FrSr2F5 (I4/mmm)

FrSr2F5 was derived from FrPb2F5 (I4/mmm; itself a constructed crystal) by replacing Pb by Sr.

How was it computed?
r2SCAN: meta-GGA DFT (our DFT code), gave the structure
HSE06: hybrid DFT (our DFT code), relaxed for itself
PBEsol: plane-wave DFT (our DFT code), relaxed for itself
PET-MAD-S 1.6: machine-learned potential, relaxed for itself

Computing times, on virtual CPUs of a shared AMD EPYC server
Method | k-points | One run
r2SCAN (our DFT code) | 6×6×6 | 47 s on 1 CPU
PBEsol (our DFT code) | 6×6×6 | 26 s on 1 CPU
r2SCAN+SOC (our DFT code) | 6×6×6 | 78 s on 1 CPU
MS0 (VASP) | 6×6×6 | not given
DD-r2SCANH (VASP) | 3×3×3 | not given
HSE06 (our DFT code) | 4×4×4 | 38 s on 2 CPUs
PET-MAD-S 1.6 | n/a | under 1 s on 1 CPU
One run is the wall time to compute the 8-atom cell from scratch, at fixed geometry with those k-points, plus any analysis of its bands, orbitals and charges, which differs between methods. One run of DD-r2SCANH (VASP) leaves out the run for its permittivity. Semilocal runs correct the energies, forces and stresses of HSE06 (our DFT code) for a coarse k-mesh, and a single run's time leaves them out.

The HSE06 k-mesh is coarse, which can put its gap about 0.05 eV off.

What does the calculation predict?
Property | r2SCAN | HSE06 | PBEsol | PET-MAD-S 1.6
Band gap (eV) | 6.42 | 7.62 | 5.67 | n/a
Formation energy (eV/atom) | −3.724 | −3.575 | −3.465 | −3.742
Volume per atom (Å³) | 20.33 | 21.29 | 20.22 | 20.07
Harmonic-mean electron mass (m_e) | 0.482 | 0.485 | 0.462 | n/a
Long-wavelength refractive index | 1.49 | n/a | 1.53 | n/a
Highest TO phonon at Γ (cm⁻¹) | 347 | 342 | 353 | 347

In r2SCAN the gap is nearly direct; the valence edge is mainly F p; the conduction edge is mainly Sr s and Fr s. The hybrid DD-r2SCANH in the program VASP disagrees on the band gap, giving 10.75 eV.

What is known of its stability?
At 0 K, r2SCAN finds it unstable, with imaginary vibration at the zone centre (down to 46i cm⁻¹).

Where are the atoms?
Tetragonal, I4/mmm (No. 139), with a = 4.735 Å, c = 14.507 Å
F 2b (0, 0, 1/2), 8g (0, 1/2, 0.1535)
Sr 4e (0, 0, 0.3358)
Fr 2a (0, 0, 0)

Sr has 5 F at 2.37 to 2.38 Å.